Relaxed structures from a DFT study of Y in place of Hf at the 180° domain wall on (010) in polar orthorhombic (Pca21) HfO2

They can include metastable forms and reference structures, such as a clean host or a free molecule. Learned potentials proposed many of the starting structures, and made any amorphous part.

The defect with the wall at one place (Hf71O144Y, charge -1), relaxed in r2SCAN+rVV10:
216
Lattice="5.0761 5.1789 0 -5.0761 5.1789 0 -0.0003 0.0001 44.8924" pbc="T T T"
O -1.311 1.528 0.006
O 1.256 3.746 0.018
O -1.282 4.021 0.018
O 3.794 4.02 0.018
O -3.849 6.238 0.006
O 1.227 6.239 0.006
O -1.311 6.707 0.006
O 1.256 8.925 0.018
Hf 0.042 2.502 1.194
Hf -2.496 5.264 1.194
Hf 2.581 5.265 1.195
Hf 0.042 7.681 1.194
O 1.792 1.875 2.207
O -0.746 5.892 2.207
O 4.33 5.892 2.207
O 1.792 7.053 2.207
O -0.824 3.333 2.811
O -3.362 4.433 2.811
O 1.714 4.433 2.811
O -0.824 8.512 2.811
Hf -2.571 2.74 3.846
Hf 2.505 2.74 3.846
Hf -0.033 5.027 3.846
Hf -0.033 10.206 3.846
O -1.286 1.387 4.81
O -3.824 6.38 4.81
O 1.252 6.38 4.81
O -1.286 6.566 4.81
O 1.255 3.8 5.203
O -1.283 3.967 5.203
O 3.793 3.967 5.203
O 1.255 8.979 5.203
Hf -0.016 2.426 6.161
Hf -2.554 5.341 6.161
Hf 2.522 5.341 6.161
Hf -0.016 7.605 6.161
O 1.823 1.906 7.134
O -0.715 5.86 7.134
O 4.361 5.86 7.134
O 1.823 7.085 7.133
O -0.716 3.272 7.847
O -3.254 4.494 7.847
O 1.822 4.495 7.846
O -0.716 8.451 7.847
Hf -2.552 2.751 8.824
Hf 2.524 2.751 8.824
Hf -0.014 5.016 8.824
Hf -0.014 10.195 8.824
O -1.277 1.378 9.777
O -3.815 6.389 9.777
O 1.261 6.389 9.777
O -1.277 6.557 9.777
O 1.256 3.792 10.171
O -1.282 3.975 10.171
O 3.794 3.975 10.171
O 1.256 8.971 10.171
Hf -0.026 2.437 11.139
Hf -2.564 5.33 11.139
Hf 2.513 5.33 11.139
Hf -0.026 7.616 11.139
O 1.727 1.848 12.167
O -0.811 5.919 12.167
O 4.265 5.919 12.167
O 1.727 7.027 12.167
O -0.735 3.302 12.775
O -3.273 4.465 12.775
O 1.803 4.465 12.774
O -0.735 8.481 12.774
Hf -2.485 2.675 13.79
Hf 2.591 2.676 13.79
Hf 0.053 5.092 13.79
Hf 0.054 10.271 13.79
O -1.264 1.433 14.96
O 1.237 3.649 14.976
O -1.301 4.118 14.976
O 3.776 4.119 14.975
O -3.802 6.334 14.96
O 1.274 6.334 14.96
O -1.263 6.612 14.959
O 1.237 8.828 14.976
Hf -0.092 2.67 16.195
Hf -2.63 5.097 16.195
Hf 2.446 5.097 16.195
Hf -0.092 7.849 16.195
O -1.823 3.317 17.182
O 0.716 4.449 17.182
O -4.361 4.45 17.181
O -1.823 8.496 17.18
O 0.851 1.815 17.748
O -1.686 5.953 17.747
O 3.391 5.952 17.748
O 0.853 6.994 17.747
Hf 0.026 0.151 18.839
Hf 0.026 5.33 18.838
Hf -2.512 7.617 18.838
Hf 2.565 7.615 18.838
O 1.269 3.786 19.774
O -1.269 3.982 19.771
O 3.806 3.982 19.77
O 1.269 8.963 19.768
O -1.251 1.375 20.165
O -3.788 6.392 20.161
O 1.288 6.389 20.162
O -1.251 6.555 20.162
Hf 0.012 2.754 21.154
Hf -2.529 5.013 21.154
Hf 2.55 5.013 21.157
Hf 0.012 7.933 21.154
O -1.837 3.259 22.084
O -4.384 4.514 22.075
O 0.704 4.503 22.095
O -1.836 8.437 22.086
O 0.734 1.905 22.813
O -1.797 5.862 22.812
O 3.276 5.854 22.821
O 0.743 7.076 22.806
Hf 0.053 0.164 23.823
Hf 0.045 5.354 23.821
Hf -2.492 7.597 23.819
Hf 2.595 7.593 23.816
O 1.312 3.825 24.724
O -1.226 3.943 24.714
O 3.849 3.94 24.724
O 1.322 8.997 24.656
O -3.747 6.417 25.138
O -1.214 1.347 25.171
O 1.319 6.429 25.157
O -1.22 6.539 25.15
Hf 0.048 2.767 26.12
Hf -2.484 4.997 26.111
Hf 2.566 5.006 26.117
Hf 0.052 7.954 26.107
O -4.292 4.492 26.937
O 0.679 4.561 27.022
O -1.799 3.26 27.075
O -1.778 8.48 27.095
O 0.786 1.998 27.776
O -1.835 5.855 27.82
O 3.088 5.88 27.813
O 0.653 7.151 27.854
Y 0.016 0.139 28.759
Hf 0.035 5.356 28.777
Hf -2.502 7.596 28.804
Hf 2.556 7.604 28.801
O 1.282 3.846 29.71
O -1.235 3.952 29.727
O 3.782 3.882 29.806
O 1.333 8.947 29.816
O -1.293 1.392 30.206
O 1.276 6.396 30.165
O -3.736 6.485 30.235
O -1.228 6.504 30.169
Hf 0.027 2.76 31.076
Hf -2.517 5.009 31.086
Hf 2.556 5.008 31.086
Hf 0.013 7.926 31.096
O -1.817 3.286 32.101
O -4.38 4.511 32.083
O 0.71 4.502 32.076
O -1.829 8.45 32.119
O 0.666 1.933 32.84
O 3.216 5.846 32.827
O -1.852 5.851 32.823
O 0.693 7.097 32.824
Hf -0.004 0.172 33.752
Hf 0 5.347 33.75
Hf -2.544 7.596 33.762
Hf 2.546 7.6 33.752
O 1.276 3.82 34.727
O -1.259 3.955 34.731
O 3.815 3.955 34.734
O 1.278 8.995 34.722
O -1.282 1.37 35.153
O -3.82 6.398 35.157
O 1.257 6.4 35.15
O -1.278 6.545 35.15
Hf 0.002 2.757 36.058
Hf -2.536 5.01 36.058
Hf 2.539 5.013 36.058
Hf 0.003 7.936 36.055
O -1.84 3.274 37.062
O -4.376 4.49 37.062
O 0.699 4.492 37.062
O -1.841 8.452 37.061
O 0.67 1.915 37.783
O -1.867 5.851 37.782
O 3.21 5.851 37.783
O 0.672 7.093 37.781
Hf -0.021 0.163 38.722
Hf -0.022 5.343 38.722
Hf -2.56 7.603 38.722
Hf 2.516 7.602 38.722
O 1.255 3.801 39.71
O -1.283 3.965 39.709
O 3.793 3.965 39.71
O 1.255 8.979 39.71
O -1.299 1.391 40.101
O -3.837 6.374 40.101
O 1.239 6.375 40.101
O -1.299 6.57 40.101
Hf -0.004 2.74 41.038
Hf -2.542 5.026 41.039
Hf 2.534 5.026 41.039
Hf -0.004 7.919 41.039
O -1.724 3.354 42.117
O -4.262 4.411 42.118
O 0.814 4.411 42.117
O -1.724 8.533 42.117
O 0.692 1.866 42.695
O -1.845 5.9 42.694
O 3.231 5.9 42.695
O 0.693 7.045 42.695
Hf 2.43 2.505 43.684
Hf -0.108 5.262 43.684
Hf 4.968 5.262 43.684
Hf 2.43 7.684 43.684

The defect with the wall at one place (Hf71O144Y, charge -1), relaxed in r2SCAN+rVV10:
216
Lattice="5.0761 5.1789 0 -5.0761 5.1789 0 -0.0003 0.0001 44.8924" pbc="T T T"
Hf 0.045 2.509 1.21
Hf -2.493 5.261 1.21
Hf 2.583 5.261 1.21
Hf 0.045 7.688 1.21
O 1.777 1.863 2.195
O -0.762 5.908 2.197
O 4.315 5.907 2.196
O 1.776 7.042 2.197
O -0.899 3.364 2.763
O -3.437 4.407 2.764
O 1.64 4.406 2.763
O -0.897 8.542 2.764
Hf -2.611 2.744 3.854
Hf 2.466 2.742 3.853
Hf -0.072 5.028 3.853
Hf -0.072 10.208 3.854
O -1.316 1.396 4.784
O -3.852 6.376 4.785
O 1.223 6.376 4.787
O -1.315 6.573 4.789
O 1.205 3.803 5.177
O -1.334 3.969 5.177
O 3.742 3.966 5.176
O 1.205 8.983 5.181
Hf -0.058 2.425 6.17
Hf -2.596 5.346 6.172
Hf 2.483 5.345 6.17
Hf -0.058 7.604 6.17
O 1.79 1.921 7.101
O 4.338 5.844 7.09
O -0.75 5.854 7.11
O 1.791 7.099 7.1
O -0.79 3.281 7.822
O -3.322 4.504 7.836
O 1.75 4.496 7.827
O -0.781 8.453 7.829
Hf -2.642 2.765 8.832
Hf 2.445 2.761 8.835
Hf -0.092 5.004 8.837
Hf -0.1 10.195 8.839
O 1.181 1.238 9.739
O 1.179 6.414 9.729
O -1.359 6.533 9.738
O 3.708 6.54 9.671
O 1.172 3.818 10.165
O -1.366 3.929 10.173
O 3.699 3.941 10.153
O 1.167 9.011 10.187
Hf -0.099 2.404 11.123
Hf -2.615 5.351 11.133
Hf 2.437 5.361 11.127
Hf -0.096 7.591 11.135
O -0.727 5.797 12.037
O 4.246 5.865 11.953
O 1.731 1.878 12.11
O 1.75 7.098 12.089
O -3.137 4.476 12.828
O 1.787 4.504 12.834
O -0.834 8.361 12.789
O -0.701 3.208 12.868
Hf -2.603 2.754 13.816
Hf 2.454 2.762 13.819
Hf -0.082 5.002 13.792
Y -0.064 10.218 13.775
O 1.189 6.406 14.742
O -1.328 6.513 14.725
O 1.248 1.296 14.82
O -1.38 1.412 14.83
O 1.182 3.854 15.183
O -1.323 3.962 15.179
O 1.247 8.965 15.221
O 3.688 3.873 15.25
Hf -0.06 2.432 16.111
Hf 2.469 5.349 16.101
Hf -2.603 5.35 16.101
Hf -0.074 7.598 16.092
O 1.782 1.908 17.132
O 4.333 5.846 17.096
O -0.757 5.856 17.09
O 1.769 7.072 17.116
O -0.741 3.261 17.838
O -3.264 4.512 17.841
O 1.804 4.507 17.838
O -0.714 8.424 17.854
Hf -2.594 2.758 18.767
Hf 2.497 2.762 18.776
Hf -0.049 5.011 18.765
Hf -0.044 10.186 18.766
O -1.326 1.363 19.736
O -3.863 6.404 19.748
O 1.211 6.404 19.745
O -1.324 6.538 19.741
O 1.23 3.813 20.165
O -1.305 3.957 20.164
O 3.772 3.96 20.171
O 1.234 8.989 20.167
Hf -0.051 2.422 21.069
Hf -2.587 5.345 21.072
Hf 2.488 5.348 21.072
Hf -0.05 7.601 21.072
O 1.793 1.906 22.075
O -0.746 5.866 22.076
O 4.329 5.867 22.075
O 1.792 7.084 22.075
O -0.719 3.264 22.795
O -3.258 4.507 22.797
O 1.82 4.507 22.796
O -0.718 8.443 22.797
Hf -2.564 2.755 23.736
Hf 2.512 2.755 23.736
Hf -0.026 5.015 23.736
Hf -0.027 10.195 23.736
O -1.303 1.378 24.723
O -3.841 6.392 24.723
O 1.235 6.393 24.723
O -1.303 6.557 24.723
O 1.25 3.787 25.114
O -1.288 3.983 25.114
O 3.788 3.984 25.115
O 1.25 8.966 25.114
Hf -0.045 2.439 26.052
Hf -2.583 5.331 26.052
Hf 2.493 5.331 26.052
Hf -0.045 7.618 26.052
O 1.674 1.824 27.131
O -0.864 5.947 27.131
O 4.212 5.947 27.131
O 1.674 7.003 27.131
O -0.742 3.313 27.708
O -3.28 4.457 27.708
O 1.796 4.457 27.708
O -0.742 8.492 27.708
Hf -2.48 2.674 28.698
Hf 2.596 2.674 28.698
Hf 0.058 5.096 28.698
Hf 0.058 10.275 28.698
O -1.305 1.433 29.924
O 1.261 3.652 29.912
O -1.277 4.119 29.912
O 3.8 4.119 29.912
O -3.843 6.338 29.923
O 1.234 6.338 29.923
O -1.305 6.612 29.924
O 1.262 8.831 29.912
Hf -0.092 2.678 31.101
Hf -2.63 5.093 31.1
Hf 2.446 5.093 31.1
Hf -0.092 7.857 31.1
O -1.842 3.304 32.113
O 3.234 3.304 32.113
O 0.696 4.467 32.112
O 0.696 9.646 32.112
O 0.773 1.847 32.718
O -1.765 5.924 32.718
O 3.311 5.924 32.718
O 0.773 7.026 32.718
Hf -0.016 0.152 33.752
Hf -0.016 5.331 33.752
Hf -2.554 7.618 33.752
Hf 2.522 7.618 33.752
O 1.237 3.793 34.716
O -1.301 3.978 34.716
O 3.775 3.978 34.716
O 1.237 8.972 34.716
O -1.304 1.379 35.109
O -3.842 6.392 35.109
O 1.234 6.392 35.109
O -1.303 6.558 35.109
Hf -0.032 2.753 36.067
Hf -2.57 5.017 36.067
Hf 2.506 5.017 36.067
Hf -0.032 7.932 36.067
O -1.871 3.272 37.04
O 3.205 3.272 37.04
O -4.409 4.498 37.04
O 0.667 4.498 37.04
O 0.667 1.907 37.753
O -1.871 5.863 37.753
O 3.205 5.863 37.753
O 0.667 7.086 37.753
Hf -0.034 0.163 38.731
Hf -0.034 5.342 38.731
Hf -2.572 7.607 38.73
Hf 2.504 7.607 38.731
O 1.229 3.802 39.684
O -1.309 3.968 39.684
O 3.767 3.968 39.684
O 1.229 8.98 39.684
O -1.304 1.387 40.078
O -3.842 6.383 40.078
O 1.235 6.383 40.078
O -1.304 6.565 40.078
Hf -0.022 2.742 41.045
Hf -2.56 5.028 41.046
Hf 2.516 5.027 41.046
Hf -0.022 7.921 41.046
O -1.777 3.33 42.074
O -4.314 4.439 42.074
O 0.762 4.439 42.074
O -1.777 8.509 42.074
O 0.687 1.877 42.682
O -1.851 5.893 42.682
O 3.225 5.893 42.682
O 0.687 7.056 42.682
Hf 2.437 2.503 43.698
Hf -0.101 5.266 43.698
Hf 4.975 5.267 43.698
Hf 2.437 7.682 43.698
O -1.285 1.53 44.883
O 1.215 3.746 44.866
O -1.323 4.024 44.867
O 3.753 4.024 44.867
O -3.823 6.24 44.883
O 1.253 6.24 44.884
O -1.285 6.709 44.883
O 1.215 8.925 44.867

The defect with the wall at one place (Hf71O144Y, charge -1), relaxed in r2SCAN+rVV10:
216
Lattice="5.0761 5.1789 0 -5.0761 5.1789 0 -0.0003 0.0001 44.8924" pbc="T T T"
O -1.281 1.527 -0.003
O 1.259 3.747 -0.002
O -1.278 4.019 -0.002
O 3.798 4.019 -0.002
O -3.819 6.239 -0.003
O 1.257 6.239 -0.003
O -1.281 6.706 -0.003
O 1.259 8.926 -0.002
Hf 0.065 2.503 1.197
Hf -2.473 5.264 1.197
Hf 2.603 5.264 1.197
Hf 0.065 7.682 1.197
O 1.81 1.872 2.199
O -0.728 5.895 2.199
O 4.348 5.895 2.199
O 1.81 7.051 2.199
O -0.824 3.343 2.792
O -3.362 4.424 2.792
O 1.714 4.424 2.792
O -0.824 8.521 2.792
Hf -2.559 2.74 3.846
Hf 2.517 2.74 3.846
Hf -0.021 5.027 3.846
Hf -0.021 10.206 3.846
O -1.268 1.389 4.798
O -3.807 6.377 4.799
O 1.27 6.377 4.799
O -1.268 6.568 4.799
O 1.264 3.8 5.19
O -1.274 3.967 5.19
O 3.802 3.967 5.19
O 1.264 8.979 5.19
Hf -0.003 2.426 6.162
Hf -2.541 5.341 6.162
Hf 2.535 5.341 6.162
Hf -0.003 7.605 6.162
O 1.837 1.908 7.122
O -0.701 5.858 7.122
O 4.375 5.859 7.122
O 1.837 7.087 7.122
O -0.71 3.275 7.834
O -3.248 4.492 7.834
O 1.828 4.492 7.834
O -0.71 8.454 7.834
Hf -2.544 2.75 8.825
Hf 2.532 2.75 8.824
Hf -0.006 5.017 8.825
Hf -0.006 10.196 8.825
O -1.264 1.379 9.766
O -3.802 6.388 9.765
O 1.274 6.388 9.766
O -1.264 6.558 9.765
O 1.26 3.793 10.159
O -1.278 3.974 10.16
O 3.798 3.974 10.16
O 1.26 8.972 10.159
Hf -0.016 2.437 11.14
Hf -2.554 5.33 11.14
Hf 2.522 5.33 11.14
Hf -0.016 7.616 11.14
O 1.744 1.854 12.152
O -0.795 5.913 12.152
O 4.28 5.914 12.154
O 1.743 7.032 12.153
O -0.734 3.302 12.766
O -3.274 4.464 12.764
O 1.802 4.464 12.765
O -0.736 8.481 12.765
Hf -2.483 2.675 13.793
Hf 2.59 2.677 13.794
Hf 0.053 5.093 13.793
Hf 0.053 10.269 13.793
O -1.246 1.436 14.947
O -3.783 6.333 14.938
O 1.293 6.33 14.943
O -1.245 6.617 14.943
O 1.228 3.65 14.97
O -1.31 4.122 14.967
O 3.764 4.121 14.966
O 1.23 8.825 14.963
Hf -0.092 2.67 16.199
Hf -2.634 5.099 16.199
Hf 2.444 5.098 16.203
Hf -0.091 7.85 16.199
O -1.824 3.318 17.169
O 0.717 4.444 17.182
O -1.822 8.496 17.171
O 0.703 9.637 17.155
O 0.874 1.807 17.731
O -1.661 5.957 17.734
O 3.412 5.95 17.743
O 0.881 6.981 17.727
Hf 0.049 0.147 18.843
Hf 0.04 5.339 18.843
Hf -2.497 7.614 18.839
Hf 2.591 7.607 18.837
O 1.298 8.967 19.698
O 1.293 3.797 19.768
O -1.246 3.97 19.757
O 3.828 3.968 19.767
O -3.764 6.403 20.143
O -1.231 1.36 20.179
O 1.302 6.414 20.165
O -1.236 6.554 20.159
Hf -2.502 5.006 21.147
Hf 0.035 7.951 21.142
Hf 0.029 2.763 21.155
Hf 2.549 5.011 21.152
O -4.3 4.49 21.974
O -1.806 3.267 22.112
O 0.673 4.556 22.061
O -1.783 8.486 22.133
O 0.791 1.989 22.796
O -1.831 5.862 22.844
O 3.094 5.889 22.836
O 0.656 7.145 22.878
Y 0.009 0.139 23.793
Hf 0.028 5.355 23.811
Hf -2.507 7.598 23.837
Hf 2.549 7.607 23.834
O 1.274 3.844 24.742
O 3.775 3.884 24.839
O -1.243 3.955 24.76
O 1.325 8.946 24.848
O -1.3 1.394 25.237
O 1.27 6.395 25.195
O -1.235 6.506 25.198
O -3.742 6.485 25.265
Hf 0.02 2.76 26.111
Hf -2.524 5.01 26.12
Hf 2.549 5.009 26.12
Hf 0.007 7.927 26.13
O -1.824 3.286 27.132
O -4.388 4.513 27.114
O 0.703 4.503 27.107
O -1.836 8.45 27.15
O 0.663 1.934 27.872
O 3.213 5.847 27.859
O -1.854 5.851 27.855
O 0.69 7.098 27.855
Hf -0.006 0.174 28.786
Hf -0.001 5.348 28.784
Hf -2.546 7.596 28.796
Hf 2.544 7.6 28.786
O 1.274 3.822 29.756
O -1.26 3.954 29.76
O 3.814 3.954 29.763
O 1.277 8.997 29.751
O -1.282 1.368 30.186
O -3.82 6.401 30.19
O 1.257 6.403 30.182
O -1.278 6.543 30.183
Hf 0.001 2.759 31.09
Hf -2.537 5.009 31.09
Hf 2.538 5.012 31.09
Hf 0.002 7.938 31.087
O -1.852 3.267 32.084
O -4.388 4.498 32.084
O 0.687 4.5 32.084
O -1.853 8.445 32.083
O 0.67 1.921 32.819
O -1.867 5.846 32.819
O 3.21 5.846 32.819
O 0.671 7.099 32.817
Hf -0.008 0.17 33.757
Hf -0.009 5.35 33.757
Hf -2.547 7.597 33.757
Hf 2.529 7.597 33.757
O 1.267 3.816 34.717
O -1.272 3.951 34.717
O 3.805 3.951 34.717
O 1.266 8.995 34.717
O -1.284 1.366 35.143
O -3.822 6.401 35.143
O 1.254 6.401 35.143
O -1.284 6.545 35.142
Hf -0.005 2.757 36.059
Hf -2.543 5.01 36.059
Hf 2.534 5.01 36.059
Hf -0.005 7.936 36.059
O -1.849 3.271 37.048
O -4.387 4.496 37.049
O 0.689 4.496 37.048
O -1.849 8.45 37.049
O 0.673 1.915 37.772
O -1.866 5.852 37.772
O 3.211 5.852 37.772
O 0.673 7.093 37.772
Hf -0.018 0.164 38.724
Hf -0.018 5.343 38.724
Hf -2.556 7.603 38.724
Hf 2.52 7.603 38.724
O 1.255 3.802 39.696
O -1.283 3.965 39.696
O 3.793 3.965 39.696
O 1.255 8.981 39.696
O -1.29 1.388 40.09
O -3.828 6.378 40.09
O 1.248 6.378 40.09
O -1.29 6.567 40.09
Hf 0.001 2.74 41.038
Hf -2.537 5.026 41.039
Hf 2.539 5.026 41.039
Hf 0.001 7.919 41.038
O -1.734 3.343 42.095
O -4.272 4.424 42.095
O 0.804 4.424 42.095
O -1.734 8.521 42.095
O 0.705 1.872 42.689
O -1.833 5.894 42.688
O 3.243 5.894 42.689
O 0.705 7.051 42.689
Hf 2.45 2.503 43.688
Hf -0.087 5.264 43.688
Hf 4.989 5.264 43.688
Hf 2.45 7.682 43.687

The defect with the wall at one place (Hf71O144Y, charge -1), relaxed in r2SCAN+rVV10:
216
Lattice="5.0761 5.1789 0 -5.0761 5.1789 0 -0.0003 0.0001 44.8924" pbc="T T T"
O -1.276 1.526 -0.004
O 1.266 3.747 -0.002
O -1.272 4.017 -0.003
O 3.804 4.017 -0.003
O -1.276 6.705 -0.004
O 1.266 8.926 -0.002
Hf 0.072 2.5 1.194
Hf -2.466 5.262 1.194
Hf 2.61 5.262 1.194
Hf 0.072 7.679 1.194
O 1.82 1.871 2.196
O -0.718 5.89 2.195
O 4.358 5.89 2.195
O 1.82 7.05 2.196
O -0.811 3.338 2.792
O -3.348 4.423 2.792
O 1.728 4.423 2.792
O -0.81 8.517 2.792
Hf -2.547 2.737 3.844
Hf 2.529 2.737 3.844
Hf -0.009 5.024 3.843
Hf -0.009 10.202 3.843
O -1.255 1.385 4.794
O -3.793 6.375 4.794
O 1.283 6.375 4.793
O -1.255 6.564 4.794
O 1.277 3.799 5.188
O -1.261 3.961 5.189
O 3.816 3.961 5.188
O 1.277 8.978 5.188
Hf 0.013 2.42 6.157
Hf -2.525 5.34 6.157
Hf 2.551 5.34 6.157
Hf 0.013 7.599 6.157
O 1.862 1.911 7.111
O -0.676 5.848 7.111
O 4.4 5.848 7.111
O 1.862 7.09 7.111
O -0.688 3.267 7.835
O -3.226 4.492 7.835
O 1.85 4.492 7.835
O -0.688 8.446 7.834
Hf -2.531 2.752 8.821
Hf 2.546 2.752 8.821
Hf 0.007 5.006 8.821
Hf 0.007 10.185 8.821
O -1.251 1.362 9.741
O -3.789 6.395 9.741
O 1.288 6.395 9.741
O -1.25 6.541 9.741
O 1.276 3.81 10.164
O -1.261 3.948 10.165
O 3.815 3.948 10.164
O 1.276 8.988 10.164
Hf 0.014 2.415 11.123
Hf -2.524 5.343 11.123
Hf 2.551 5.343 11.122
Hf 0.013 7.593 11.122
O 1.867 1.911 12.068
O -0.672 5.846 12.069
O 4.402 5.847 12.07
O 1.864 7.088 12.071
O -0.676 3.264 12.796
O -3.215 4.489 12.793
O 1.86 4.49 12.794
O -0.68 8.445 12.792
Hf -2.518 2.743 13.788
Hf 2.557 2.747 13.787
Hf 0.021 5.011 13.788
Hf 0.018 10.188 13.786
O -1.236 1.371 14.722
O -3.776 6.385 14.709
O 1.305 6.38 14.719
O -1.232 6.553 14.715
O 1.282 3.791 15.117
O -1.255 3.966 15.115
O 3.819 3.968 15.112
O 1.28 8.965 15.106
Hf 0.011 2.43 16.102
Hf -2.527 5.329 16.094
Hf 2.547 5.32 16.108
Hf 0.009 7.611 16.103
O 1.782 1.859 17.086
O -0.767 5.905 17.111
O 4.303 5.913 17.116
O 1.766 7.024 17.107
O -0.699 3.3 17.724
O -3.253 4.451 17.692
O 1.823 4.464 17.736
O -0.727 8.477 17.709
Hf -2.445 2.659 18.745
Hf 2.604 2.661 18.759
Hf 0.076 5.096 18.765
Hf 0.085 10.251 18.753
O -3.734 6.325 19.838
O -1.213 1.426 19.926
O 1.247 3.642 19.942
O -1.297 4.116 19.92
O 3.788 4.096 19.923
O 1.321 6.332 19.916
O -1.213 6.622 19.918
O 1.255 8.804 19.867
Hf 2.469 5.087 21.146
Hf -0.102 2.708 21.181
Hf -2.609 5.117 21.152
Hf -0.06 7.886 21.166
O -4.308 4.464 22.011
O 0.705 4.53 22.122
O -1.794 3.37 22.185
O -1.758 8.563 22.209
O 0.904 1.897 22.671
O 3.241 6.034 22.7
O -1.724 5.968 22.751
O 0.75 7.089 22.817
Y -0.022 0.133 23.78
Hf 0.005 5.348 23.808
Hf -2.522 7.622 23.829
Hf 2.534 7.635 23.826
O 1.237 3.823 24.751
O -1.278 3.986 24.784
O 3.742 3.914 24.863
O 1.291 8.94 24.857
O -1.336 1.408 25.22
O 1.24 6.386 25.182
O -3.781 6.479 25.244
O -1.271 6.53 25.183
Hf -0.012 2.757 26.117
Hf -2.561 5.024 26.125
Hf 2.515 5.017 26.132
Hf -0.024 7.929 26.135
O -1.848 3.292 27.14
O -4.407 4.512 27.124
O 0.681 4.501 27.116
O -1.856 8.456 27.162
O 0.649 1.932 27.87
O -1.869 5.859 27.854
O 3.201 5.854 27.858
O 0.676 7.096 27.853
Hf -0.025 0.175 28.792
Hf -0.021 5.35 28.788
Hf -2.565 7.599 28.801
Hf 2.524 7.605 28.789
O 1.255 3.823 29.761
O -1.279 3.958 29.765
O 3.795 3.958 29.77
O 1.258 8.998 29.757
O -1.301 1.372 30.189
O -3.84 6.402 30.194
O 1.237 6.404 30.185
O -1.298 6.546 30.186
Hf -0.018 2.761 31.095
Hf -2.555 5.011 31.094
Hf 2.52 5.015 31.094
Hf -0.016 7.939 31.092
O -1.868 3.269 32.088
O -4.404 4.499 32.088
O 0.67 4.501 32.088
O -1.869 8.448 32.087
O 0.656 1.923 32.823
O -1.88 5.848 32.822
O 3.197 5.848 32.822
O 0.658 7.101 32.821
Hf -0.021 0.172 33.76
Hf -0.021 5.352 33.761
Hf -2.559 7.598 33.76
Hf 2.517 7.598 33.761
O 1.256 3.818 34.72
O -1.282 3.952 34.72
O 3.794 3.952 34.72
O 1.256 8.996 34.72
O -1.295 1.367 35.146
O -3.833 6.402 35.146
O 1.244 6.402 35.145
O -1.295 6.546 35.145
Hf -0.014 2.758 36.061
Hf -2.552 5.011 36.061
Hf 2.525 5.011 36.061
Hf -0.014 7.937 36.061
O -1.857 3.272 37.05
O 0.681 4.496 37.05
O -1.857 8.451 37.05
O -4.395 4.496 37.05
O 0.667 1.916 37.774
O -1.871 5.852 37.774
O 3.205 5.852 37.774
O 0.667 7.095 37.774
Hf -0.022 0.165 38.725
Hf -0.022 5.344 38.725
Hf -2.56 7.603 38.725
Hf 2.517 7.603 38.725
O 1.254 3.803 39.696
O -1.284 3.964 39.696
O 3.792 3.964 39.696
O 1.254 8.982 39.696
O -1.292 1.389 40.091
O -3.83 6.378 40.091
O 1.246 6.378 40.091
O -1.292 6.568 40.091
Hf 0.001 2.74 41.038
Hf -2.537 5.026 41.038
Hf 2.539 5.026 41.038
Hf 0.001 7.919 41.038
O -1.734 3.342 42.094
O -4.272 4.424 42.094
O 0.805 4.424 42.094
O -1.734 8.521 42.094
O 0.707 1.873 42.689
O -1.831 5.893 42.688
O 3.246 5.893 42.688
O 0.707 7.052 42.689
Hf -0.084 0.085 43.687
Hf -0.084 5.263 43.687
Hf -2.621 7.68 43.687
Hf 2.455 7.68 43.687
O -3.814 6.238 44.888
O 1.262 6.238 44.888
